Relaxed structures: amorphous SiO2/HfO2 with an oxide layer of 50% Ce and 50% Yb

Each slab has the added oxide between SiO2 below and HfO2 above. Learned potentials melted, quenched and relaxed it. DFT then relaxed only its middle, for up to 12 steps.

A slab (Ce4Hf24O110Si24Yb4), relaxed in r2SCAN:
166
Lattice="10.5 0 0 0 10.5 0 0 0 29" pbc="T T F"
O 3.56 4.599 5.028
O 1.228 3.155 5.231
O 6.222 5.467 5.282
O 5.62 2.829 5.354
O 1.014 5.761 5.381
O 0.452 0.403 5.625
O 6.392 0.08 5.739
Si 5.069 4.354 5.675
Si 2.032 4.522 5.68
O 8.871 6.285 5.696
O 6.923 8.059 5.803
O 0.21 8.219 5.886
Si 7.275 6.494 6.037
Si 0.953 1.858 6.192
Si 10.4 6.647 6.182
Si 6.131 1.59 6.306
Si 7.186 9.444 6.618
Si 10.399 9.663 6.558
O 8.786 9.761 6.729
O 2.431 1.623 6.801
O 7.603 1.926 6.865
O 10.278 2.245 7.246
O 4.848 4.446 7.281
O 2.263 4.556 7.292
O 5.017 1.381 7.46
O 8.531 4.134 7.621
O 7.056 6.276 7.629
Si 8.781 2.547 7.753
O 0.083 6.417 7.792
Si 3.51 1.493 7.994
O 0.661 9.747 8.004
O 6.623 9.384 8.153
Si 3.548 4.322 8.251
Si 7.683 5.137 8.56
O 3.064 0.186 8.803
O 3.448 2.837 8.898
O 1.929 8.15 9.238
Si 1.744 9.758 9.201
O 8.973 2.055 9.252
O 6.535 4.161 9.276
Si 0.647 7.087 9.255
O 3.557 5.319 9.499
O 8.548 5.673 9.775
Si 6.847 9.409 9.752
O 9.887 7.816 10.017
O 7.946 0.02 10.104
O 7.288 7.951 10.287
O 1.209 6.077 10.368
O 5.467 9.894 10.445
O 5.281 2.088 10.578
Si 8.575 7.037 10.636
O 1.322 10.448 10.629
Si 8.53 1.417 10.679
Si 6.346 3.357 10.664
Si 2.517 5.227 10.796
O 1.922 3.776 10.955
Yb 2.844 2.016 11.237
O 7.772 2.805 11.204
Si 5.4 0.636 11.494
O 9.695 1.004 11.71
O 5.832 4.383 11.809
Si 0.577 0.247 12.139
O 3.462 5.643 12.089
O 8.621 6.558 12.182
O 4.054 0.584 12.329
O 6.758 0.866 12.264
O 1.558 1.356 12.791
Si 4.53 4.625 12.845
O 3.709 3.216 12.962
O 7.713 9.279 13.056
O 0.385 9.482 13.114
Ce 7.816 4.596 13.743
Ce 9.034 8.084 13.85
O 8.308 2.39 14.027
Hf 7.301 0.496 14.136
O 5.375 5.062 14.146
O 10.166 4.394 14.282
O 5.567 1.622 14.459
Ce 3.312 1.659 14.611
O 3.318 9.575 14.839
O 8.102 6.297 15.028
O 0.307 7.089 14.979
Si 0.337 5.471 15.318
Yb 1.245 9.405 15.331
O 6.156 9.601 15.318
O 8.988 9.827 15.307
O 1.031 1.07 15.581
Yb 9.792 2.462 15.617
O 4.091 3.283 15.9
Si 4.601 9.43 15.872
O 7.447 4.114 15.974
O 1.803 5.198 15.96
Hf 6.057 2.717 16.06
O 7.533 1.261 16.198
O 4.369 0.462 16.553
O 9.963 4.929 16.678
Yb 3.809 5.593 16.842
O 4.55 8.12 16.826
Hf 7.683 9.82 16.951
Hf 7.934 5.875 17.147
O 7.332 7.838 17.27
O 1.624 9.41 17.436
O 9.851 2.066 17.716
O 2.372 6.974 17.812
O 5.778 2.49 18.01
O 5.881 5.431 18.026
O 9.617 6.881 17.997
Hf 0.856 5.753 18.119
O 2.469 1.495 18.241
O 9.233 9.871 18.221
Hf 0.645 0.476 18.275
O 2.897 4.532 18.383
O 6.253 10.155 18.355
Hf 4.495 0.828 18.506
O 8.089 4.485 18.812
Ce 5.741 8.035 19.034
Hf 2.337 8.419 19.239
O 3.88 9.688 19.346
Hf 9.402 3.051 19.407
Hf 6.261 3.72 19.433
O 0.525 4.29 19.396
Hf 9.543 8.285 19.445
Hf 2.305 3.068 19.476
O 0.72 9.632 19.765
O 0.581 1.842 19.947
O 4.222 2.305 19.949
O 7.61 2.252 19.945
O 0.735 7.08 19.865
O 4.023 7.166 19.914
O 7.734 7.43 19.938
O 5.904 3.222 21.549
O 2.417 8.468 21.545
O 5.911 8.471 21.545
O 2.401 3.219 21.552
O 9.395 3.225 21.553
O 9.403 8.473 21.551
O 2.406 0.693 21.741
O 5.91 0.696 21.74
O 9.408 0.695 21.743
O 2.41 5.941 21.744
O 5.91 5.943 21.747
O 9.409 5.947 21.755
Hf 0.657 1.809 22.034
Hf 4.158 1.81 22.029
Hf 7.658 1.814 22.032
Hf 0.662 7.056 22.034
Hf 4.161 7.059 22.031
Hf 7.658 7.062 22.037
Hf 2.407 4.472 23.137
Hf 5.906 4.473 23.137
Hf 9.405 4.473 23.141
Hf 2.412 9.721 23.13
Hf 5.911 9.724 23.129
Hf 9.409 9.725 23.135
O 0.651 3.177 23.507
O 4.157 3.179 23.504
O 7.651 3.18 23.51
O 0.666 8.427 23.501
O 4.165 8.43 23.503
O 7.655 8.432 23.509
O 0.659 0.368 23.56
O 4.159 0.372 23.555
O 7.661 0.374 23.557
O 0.661 5.619 23.567
O 4.155 5.622 23.562
O 7.656 5.623 23.567

A slab (Ce4Hf24O110Si24Yb4), relaxed in r2SCAN:
166
Lattice="10.5 0 0 0 10.5 0 0 0 29" pbc="T T F"
O 8.038 7.598 5.106
O 9.515 9.741 5.129
O 1.297 8.131 5.192
O 1.614 5.299 5.309
O 1.598 0.231 5.356
O 8.597 4.931 5.492
O 2.584 2.646 5.606
O 6.602 9.758 5.585
Si 8.099 9.102 5.736
Si 0.568 9.525 5.689
Si 1.216 6.733 6.032
O 4.185 0.449 6.067
O 0.085 3.268 6.104
Si 1.607 3.85 6.114
Si 8.619 6.443 6.07
Si 2.69 1.112 6.189
O 10.165 6.702 6.472
Si 9.147 3.828 6.567
O 7.977 2.748 6.733
Si 5.559 10.349 6.725
O 8.351 9.051 7.348
O 0.426 9.484 7.316
O 7.773 6.522 7.443
O 2.138 6.81 7.367
O 6.371 1.012 7.472
O 2.039 4.202 7.632
O 2.243 1.185 7.758
O 9.152 0.88 7.933
Si 7.746 1.691 7.929
O 5.19 9.317 7.957
O 9.245 4.48 8.076
Si 9.56 9.828 8.103
Si 2.451 5.575 8.38
Si 8.066 5.465 8.623
O 4.051 5.562 8.626
O 6.657 4.666 8.703
Si 2.432 0.907 9.318
O 7.841 2.339 9.437
Si 5.262 4.934 9.522
O 9.545 9.243 9.601
Si 5.057 9.651 9.563
O 3.78 0.151 9.657
O 1.627 5.785 9.741
O 8.543 6.226 9.922
O 1.222 0.093 10.034
O 2.428 2.354 10.053
O 4.747 3.542 10.204
O 6.277 10.376 10.272
O 4.661 8.331 10.449
O 5.406 5.89 10.841
Si 8.511 2.401 10.913
Si 3.436 3.098 11.044
Ce 9.209 7.804 11.095
O 9.757 1.384 11.151
O 9.173 3.84 11.316
Si 1.897 5.705 11.331
Si 0.525 0.448 11.45
Si 4.582 7.137 11.528
O 2.588 4.302 11.721
O 2.963 6.845 11.753
O 7.28 2.111 11.94
O 7.438 8.431 11.888
O 0.388 5.868 11.957
O 3.977 2.204 12.293
O 10.452 9.633 12.273
Yb 6.47 10.427 12.355
O 1.673 0.997 12.467
Si 9.593 4.912 12.467
O 8.322 5.926 12.584
O 5.212 7.291 13.02
Si 3.165 1.032 13.149
O 4.047 10.188 13.1
O 8.375 0.18 13.553
Ce 6.336 3.381 13.563
Hf 7.262 7.317 13.728
Si 9.617 9.662 13.737
O 9.969 4.303 13.885
O 9.153 8.121 13.903
O 5.847 1.373 14.007
O 6.536 9.097 14.326
O 2.847 1.597 14.685
O 4.729 4.023 14.747
Yb 4.401 8.781 14.867
O 0.001 10.214 14.94
O 7.716 2.733 15.086
O 7.21 5.856 15.183
Ce 7.154 0.557 15.532
Yb 9.308 3.839 15.76
O 2.672 9.529 15.754
Hf 1.478 0.444 16.007
Hf 3.92 2.79 16.068
O 4.688 7.075 16.167
O 0.207 2.327 16.29
O 5.518 9.85 16.426
O 5.557 1.982 16.591
Ce 5.947 5.898 17.046
O 2.627 1.756 17.42
O 4.454 4.015 17.649
O 7.707 0.401 17.813
O 9.914 4.503 17.781
O 0.68 0.064 17.898
O 7.261 4.12 17.938
O 2.108 7.331 17.946
O 1.891 4.405 18.026
O 7.13 7.741 18.032
Hf 0.784 2.718 18.166
Hf 6.01 9.504 18.286
Hf 0.673 6.071 18.446
O 10.171 7.972 18.372
Hf 5.848 2.658 18.498
O 5.387 0.788 18.933
Si 0.405 9.355 18.931
O 4.255 9.148 19.12
O 9.618 2.401 19.305
O 4.391 6.025 19.338
Yb 3.351 0.819 19.509
Hf 8.494 4.329 19.535
Hf 3.289 4.354 19.525
Hf 3.187 7.583 19.533
Hf 8.432 0.799 19.626
Hf 8.38 7.658 19.615
O 9.67 5.992 19.809
O 4.42 2.784 19.885
O 1.713 9.292 19.941
O 9.659 9.733 19.906
O 1.832 2.498 19.961
O 7.234 5.949 20.049
O 7.221 2.526 20.052
O 1.832 5.934 20.103
O 7.159 9.442 20.068
O 3.021 0.728 21.688
O 8.272 0.728 21.692
O 3.019 4.228 21.69
O 8.271 4.227 21.694
O 3.021 7.728 21.687
O 8.273 7.726 21.692
O 0.493 0.728 21.881
O 5.743 0.728 21.884
O 0.491 4.229 21.885
O 5.741 4.226 21.884
O 0.492 7.728 21.884
O 5.745 7.727 21.883
Hf 1.607 2.479 22.171
Hf 6.859 2.478 22.177
Hf 1.607 5.979 22.171
Hf 6.858 5.976 22.175
Hf 1.608 9.478 22.169
Hf 6.859 9.477 22.174
Hf 4.271 0.726 23.274
Hf 9.524 0.726 23.275
Hf 4.27 4.225 23.275
Hf 9.521 4.227 23.278
Hf 4.272 7.726 23.271
Hf 9.522 7.727 23.277
O 2.976 2.479 23.646
O 2.975 5.982 23.645
O 2.977 9.481 23.644
O 8.227 9.48 23.649
O 0.169 2.476 23.698
O 5.418 2.477 23.701
O 8.228 2.479 23.651
O 0.169 5.978 23.699
O 5.416 5.975 23.697
O 8.226 5.979 23.65
O 0.17 9.478 23.697
O 5.418 9.476 23.697

A slab (Ce4Hf24O110Si24Yb4), relaxed in r2SCAN:
166
Lattice="10.5 0 0 0 10.5 0 0 0 29" pbc="T T F"
O 3.55 8.438 5.11
O 6.117 7.909 5.172
O 8.722 7.001 5.343
O 0.806 8.001 5.305
O 2.307 5.9 5.551
Si 2.321 7.546 5.732
O 5.354 0.035 5.769
O 6.654 5.325 5.812
Si 4.986 8.916 5.797
Si 7.18 6.887 5.902
O 6.625 2.439 6.174
Si 10.06 7.42 6.209
O 7.717 10.283 6.638
Si 6.469 0.862 6.694
O 0.992 3.598 6.745
Si 6.401 3.985 6.755
Si 1.484 5.181 6.8
O 0.138 6.085 6.97
O 4.889 4.062 7.325
O 2.421 7.739 7.347
O 9.618 8.591 7.261
O 7.299 7.582 7.388
O 4.834 8.659 7.403
Si 8.091 9.01 7.625
O 7.447 4.266 7.954
O 2.571 5.163 8.026
Si 1.266 2.675 8.08
O 0.709 1.144 8.193
Si 3.432 8.661 8.197
O 2.777 10.134 8.19
O 6.251 1.048 8.319
O 2.889 2.609 8.271
Si 3.678 4.028 8.391
Si 1.48 0.118 9.17
O 0.489 3.46 9.227
O 8.143 9.357 9.207
Si 7.329 4.381 9.551
O 3.621 8.12 9.723
O 0.282 9.638 9.711
Si 6.487 1.4 9.874
O 4.225 4.346 9.855
O 6.544 3.021 9.989
O 6.4 5.475 10.246
O 8.762 4.319 10.349
O 9.652 7.416 10.268
Si 9.367 9.045 10.274
O 2.024 0.892 10.443
Si 10.369 4.027 10.554
O 5.182 0.961 10.736
O 7.789 1.091 10.79
O 0.716 5.373 10.834
Si 5.134 4.751 11.163
Si 0.179 6.805 11.347
O 1.397 7.814 11.66
O 10.428 2.965 11.77
Ce 3.472 7.814 11.784
O 8.857 9.336 11.79
O 3.421 3.802 12.024
O 4.673 6.098 12.01
Yb 2.058 2.058 12.107
Si 4.908 0.352 12.207
O 5.318 9.256 12.188
Ce 8.091 2.61 12.35
O 6.068 4.046 12.392
O 3.432 0.55 12.719
O 9.923 6.433 12.729
O 7.234 6.87 13.079
Yb 7.24 8.983 13.06
O 6.091 0.97 13.28
Si 2.97 4.436 13.443
O 2.48 5.989 13.538
Si 8.641 6.26 13.617
O 8.217 4.733 13.95
O 2.033 3.231 14.034
O 8.693 2.129 14.15
Hf 6 5.363 14.147
O 4.249 4.378 14.515
Si 5.936 0.684 14.943
O 5.183 6.974 14.982
O 8.862 7.184 14.956
O 6.475 9.649 15.056
O 4.327 0.879 15.248
Ce 2.975 6.701 15.66
Yb 8.442 3.442 15.849
Yb 3.192 2.908 15.896
O 6.6 4.68 15.933
O 0.829 7.669 15.941
O 3.51 8.895 15.858
O 6.688 1.686 15.95
Si 9.955 6.814 16.101
O 2.088 1.044 16.179
O 2.214 4.809 16.259
O 10.024 5.197 16.254
Si 3.309 10.441 16.335
Ce 5.824 8.326 17.117
O 4.564 0.037 17.501
O 10.117 2.887 17.505
O 4.474 6.316 17.468
O 4.787 3.094 17.613
O 9.51 7.342 17.573
O 7.055 6.64 17.823
O 10.13 10.115 17.802
O 2.136 2.953 17.912
O 7.44 3.174 17.877
Hf 0.93 4.632 17.856
O 2.205 9.923 17.87
O 7.16 10.126 17.879
Hf 6.045 4.862 17.976
O 1.815 6.618 18.031
Hf 0.847 1.244 18.1
Hf 6.168 1.433 18.061
Hf 0.754 8.412 18.217
O 4.582 8.344 19.047
O 9.836 4.962 19.148
Hf 8.837 3.145 19.336
Hf 3.422 6.572 19.288
Hf 8.524 6.722 19.316
Hf 8.664 10.069 19.313
Hf 3.562 3.103 19.367
Hf 3.578 10.085 19.388
O 4.643 4.856 19.512
O 4.712 1.372 19.573
O 9.905 1.399 19.557
O 2.129 1.254 19.749
O 7.402 1.405 19.736
O 2.115 4.764 19.714
O 7.349 4.907 19.74
O 9.928 8.372 19.702
O 2.164 8.379 19.825
O 7.42 8.383 19.821
O 3.286 3.119 21.426
O 8.535 3.116 21.424
O 3.287 6.608 21.424
O 8.536 6.613 21.424
O 3.289 10.108 21.42
O 8.542 10.11 21.424
O 0.756 3.111 21.615
O 6.007 3.113 21.618
O 0.757 6.61 21.615
O 6.008 6.611 21.621
O 0.762 10.111 21.623
O 6.012 10.11 21.613
Hf 1.873 1.363 21.905
Hf 7.125 1.363 21.901
Hf 1.877 4.862 21.907
Hf 7.125 4.862 21.907
Hf 1.877 8.36 21.902
Hf 7.128 8.36 21.906
Hf 4.538 3.111 23.011
Hf 9.787 3.111 23.009
Hf 4.539 6.609 23.012
Hf 9.79 6.611 23.01
Hf 4.541 10.109 23.004
Hf 9.789 10.11 23.012
O 0.432 1.363 23.434
O 3.242 1.364 23.376
O 5.683 1.358 23.426
O 8.49 1.365 23.377
O 0.437 4.859 23.433
O 3.243 4.868 23.385
O 5.687 4.858 23.436
O 8.494 4.868 23.382
O 0.438 8.359 23.432
O 3.246 8.362 23.375
O 5.688 8.363 23.433
O 8.496 8.363 23.381

A slab (Ce4Hf24O110Si24Yb4), relaxed in r2SCAN:
166
Lattice="10.5 0 0 0 10.5 0 0 0 29" pbc="T T F"
O 10.174 3.996 5.141
O 0.719 6.55 5.209
O 10.313 9.225 5.302
O 7.575 3.194 5.443
O 9.475 1.37 5.533
O 2.319 4.42 5.52
O 6.128 1.006 5.619
Si 9.132 2.937 5.85
O 4.923 3.544 5.794
Si 0.816 5 5.774
Si 0.765 8.012 5.913
O 2.261 8.677 5.973
Si 6.217 2.586 6.12
O 4.152 6.164 6.062
Si 10.264 0.127 6.186
O 5.412 8.695 6.196
Si 3.755 4.588 6.293
O 3.888 0.28 6.373
O 1.303 0.606 6.402
Si 5.433 10.312 6.514
Si 2.505 10.096 6.775
Si 4.936 7.294 6.939
O 0.504 5.069 7.372
O 6.242 6.45 7.386
O 9.269 3.171 7.454
O 0.287 7.834 7.457
O 9.679 10.195 7.649
O 6.409 2.52 7.746
O 8.171 8.088 7.807
O 3.454 4.271 7.856
O 6.099 10.469 7.996
Si 9.75 4.507 8.239
O 4.032 7.667 8.243
Si 9.619 8.668 8.207
O 8.523 5.543 8.365
Si 7.463 6.754 8.379
O 2.544 9.824 8.367
Si 6.594 1.3 8.807
O 2.262 2.431 9.259
Si 3.035 3.847 9.307
Si 3.201 8.603 9.295
O 8.055 1.073 9.521
O 10.133 3.978 9.717
O 2.095 5.034 9.789
O 6.901 7.159 9.839
O 9.902 8.5 9.794
O 2.048 7.652 9.974
O 5.653 1.616 10.111
Ce 0.707 1.381 10.195
O 4.371 3.889 10.187
O 4.057 9.301 10.434
Si 2.016 6.261 10.812
O 6.934 9.728 10.968
Si 7.995 0.453 11.072
Si 5.146 2.832 11.103
Si 6.928 8.088 11.175
Si 10.354 4.346 11.324
O 1.817 0.436 11.383
O 9.47 10.312 11.406
O 0.574 5.804 11.51
Si 9.774 8.649 11.466
O 6.383 3.647 11.726
O 3.342 6.189 11.75
O 0.727 3.048 11.8
O 8.386 7.866 11.868
O 8.901 4.251 11.994
O 5.634 7.676 12.032
O 7.963 1.687 12.089
O 4.112 2.235 12.19
Ce 3.874 10.345 12.399
O 0.431 8.339 12.49
Si 7.724 3.251 12.555
Si 4.289 7.074 12.736
O 5.637 0.115 13.271
O 3.295 8.257 13.266
Ce 2.358 2.887 13.619
O 2.142 4.854 14.031
O 4.865 6.255 14.025
O 7.581 3.416 14.103
O 2.595 0.787 14.165
Yb 1.329 8.048 14.46
Yb 6.188 10.355 15.267
Si 4.607 7.109 15.439
O 5.281 8.532 15.368
O 8.252 10.333 15.47
O 0.682 9.675 15.647
O 2.195 2.953 15.745
O 0.533 6.472 15.671
O 3.004 6.958 15.72
Ce 6.963 4.75 15.794
O 8.165 6.282 15.81
Hf 1.976 5.103 16.086
Hf 2.199 0.66 16.268
O 4.466 0.459 16.391
O 5.464 3.341 16.415
O 5.304 6.234 16.607
Hf 9.555 10.224 16.832
O 0.471 1.267 17.233
Yb 9.763 6.42 17.393
O 0.645 4.607 17.58
O 2.477 9.655 17.605
O 8.412 4.634 17.787
O 3.217 4.859 17.803
O 9.038 8.493 17.825
O 8.446 1.241 17.852
O 2.989 1.602 18.016
Yb 9.795 2.934 18.1
Hf 4.463 3.047 18.075
Hf 4.463 10.232 18.259
O 4.119 8.217 18.543
Hf 4.676 6.338 18.565
O 6.427 9.727 18.735
O 1.077 6.843 18.834
O 5.501 1.56 18.908
O 5.651 4.465 18.985
O 6.46 6.829 19.241
Hf 2.097 8.496 19.336
Hf 7.799 8.371 19.427
Hf 7.366 1.114 19.479
Hf 1.893 4.787 19.464
Hf 7.487 4.97 19.545
Hf 1.772 1.255 19.621
O 0.715 3.006 19.647
O 0.811 10.04 19.61
O 8.315 3.037 19.907
O 8.792 6.537 19.942
O 3.267 3.268 19.95
O 3.297 6.337 20.038
O 3.383 10.286 20.018
O 8.558 10.12 20.087
O 2.141 1.358 21.623
O 7.392 1.36 21.628
O 2.133 4.844 21.626
O 7.383 4.844 21.628
O 2.14 8.348 21.625
O 7.392 8.348 21.626
O 9.915 1.35 21.818
O 4.666 1.353 21.821
O 9.909 4.846 21.822
O 4.659 4.852 21.827
O 4.662 8.349 21.822
O 9.916 8.345 21.814
Hf 3.545 3.101 22.113
Hf 8.792 3.097 22.114
Hf 3.545 6.599 22.113
Hf 8.797 6.595 22.11
Hf 3.551 10.103 22.11
Hf 8.802 10.097 22.108
Hf 0.883 1.349 23.206
Hf 6.134 1.352 23.21
Hf 0.878 4.845 23.21
Hf 6.129 4.85 23.214
Hf 0.882 8.345 23.206
Hf 6.132 8.349 23.208
O 2.169 3.098 23.584
O 4.978 3.101 23.642
O 7.419 3.101 23.589
O 10.228 3.096 23.64
O 2.17 6.597 23.581
O 4.981 6.604 23.643
O 7.422 6.597 23.579
O 10.231 6.598 23.638
O 2.174 10.101 23.574
O 4.985 10.101 23.636
O 7.425 10.102 23.575
O 10.235 10.095 23.633

A slab (Ce4Hf24O110Si24Yb4), relaxed in r2SCAN:
166
Lattice="10.5 0 0 0 10.5 0 0 0 29" pbc="T T F"
O 3.506 0.895 5.003
O 6.03 0.002 5.13
O 8.492 1.073 5.231
O 0.724 1.404 5.153
O 3.828 8.836 5.442
Si 4.524 10.298 5.666
Si 2.151 1.126 5.886
Si 9.848 1.529 6.01
O 1.508 7.546 6.003
Si 7.138 0.727 6.076
O 4.62 3.964 6.115
O 7.426 4.479 6.059
O 1.972 4.996 6.212
O 9.909 5.659 6.293
O 9.697 3.078 6.417
Si 2.565 8.672 6.486
O 6.497 2.115 6.646
O 1.912 10.171 6.608
Si 6.124 3.7 6.718
Si 0.924 6.165 6.677
O 2.488 2.455 6.782
Si 3.104 3.962 6.782
Si 8.919 4.444 6.765
O 4.598 0.019 7.304
O 9.974 0.565 7.323
O 7.571 10.186 7.259
O 3.237 8.404 7.961
Si 8.942 10.105 8.142
O 3.309 4.565 8.247
O 0.801 6.593 8.246
O 6.092 4.233 8.261
O 8.658 4.427 8.384
O 9.435 8.549 8.376
Si 4.135 9.627 8.589
Si 10.372 7.509 9.227
O 5.479 8.963 9.224
Si 7.321 4.226 9.304
O 8.911 0.244 9.618
Si 3.066 4.361 9.81
O 3.414 10.33 9.874
O 7.363 2.801 10.054
O 9.313 6.647 10.066
O 1.471 4.459 10.185
O 10.397 2.329 10.335
O 3.511 2.869 10.344
O 7.072 5.466 10.311
O 0.797 8.253 10.324
O 6.508 0.346 10.707
O 3.965 5.389 10.684
Si 6.149 9.283 10.657
Si 9.674 0.973 10.845
Si 7.959 6.668 10.93
O 7.247 8.139 10.925
Si 0.608 3.515 11.189
Si 7.04 1.785 11.293
Si 3.575 10.105 11.488
O 0.21 10.469 11.531
Si 0.833 8.996 11.775
O 4.933 9.194 11.808
O 8.524 1.395 11.932
Si 3.23 2.549 11.919
O 10.029 4.338 12.047
O 2.416 9.211 12.133
O 3.642 1.027 12.247
O 1.639 2.755 12.204
Si 3.924 5.388 12.324
O 6.095 2.424 12.356
O 8.315 6.313 12.454
O 3.909 3.75 12.821
O 2.562 6.06 12.754
O 5.29 5.872 13.047
O 0.225 8.231 13.047
Si 9.121 5.103 13.164
O 8.062 4.073 13.818
O 7.294 8.586 13.934
Yb 5.909 3.76 14.001
Ce 5.405 8.034 14.152
O 10.063 5.743 14.321
Yb 1.483 6.88 14.296
O 10.038 0.451 14.412
Ce 8.726 1.957 14.943
Ce 9.279 9.021 14.986
O 6.517 1.972 15.11
O 3.58 7.063 15.15
O 5.224 9.432 15.704
O 4.942 4.423 15.805
O 0.822 8.175 15.948
O 8.078 0.126 16.025
O 1.545 5.316 16.132
Hf 3.506 5.53 16.423
O 8.588 7.559 16.429
Hf 6.075 0.551 16.481
O 8.909 3.526 16.468
Yb 9.835 5.572 16.469
O 4.507 1.632 17.183
O 3.657 6.827 17.99
Ce 1.512 8.285 18.015
O 6.953 1.768 18.113
O 10.251 1.83 18.212
O 3.412 4.2 18.19
O 10.203 6.961 18.201
O 10.133 9.559 18.219
O 6.604 9.665 18.19
O 6.84 4.291 18.337
O 10.259 4.447 18.339
O 6.718 7.093 18.32
O 3.452 9.489 18.282
Hf 5.214 3.007 18.415
Yb 1.462 3.145 18.406
Hf 8.609 3.033 18.54
Hf 8.502 8.168 18.457
Hf 5.085 8.229 18.688
O 1.818 1.477 19.594
Hf 10.339 0.409 19.693
Hf 3.339 0.257 19.843
Hf 6.872 0.426 19.81
O 5.005 1.523 19.83
Hf 3.355 5.582 19.813
Hf 6.806 5.653 19.817
O 1.677 6.749 19.757
Hf 10.359 5.731 19.867
O 8.574 1.532 20.03
O 8.556 6.79 19.994
O 5.002 6.793 20.133
O 5.046 4.241 20.225
O 1.583 4.264 20.241
O 8.455 9.499 20.172
O 1.538 9.55 20.209
O 8.58 4.263 20.255
O 5.11 9.481 20.301
O 3.31 0.15 21.904
O 6.814 0.151 21.906
O 10.315 0.152 21.9
O 3.302 5.402 21.897
O 6.806 5.401 21.893
O 10.317 5.401 21.897
O 3.313 2.874 22.097
O 6.818 2.876 22.094
O 10.316 2.875 22.099
O 3.309 8.126 22.098
O 6.811 8.125 22.089
O 10.31 8.127 22.092
Hf 1.564 3.992 22.385
Hf 5.063 3.991 22.378
Hf 8.567 3.99 22.381
Hf 1.56 9.243 22.385
Hf 5.061 9.243 22.388
Hf 8.562 9.243 22.384
Hf 3.315 1.405 23.488
Hf 6.816 1.408 23.488
Hf 10.316 1.404 23.488
Hf 3.307 6.653 23.482
Hf 6.809 6.655 23.477
Hf 10.31 6.657 23.482
O 5.057 5.362 23.847
O 8.56 5.365 23.848
O 1.562 0.112 23.86
O 5.064 0.113 23.861
O 8.569 0.112 23.858
O 1.566 2.555 23.915
O 5.067 2.555 23.908
O 8.565 2.555 23.915
O 1.56 5.363 23.859
O 1.556 7.805 23.912
O 5.061 7.802 23.91
O 8.557 7.805 23.909
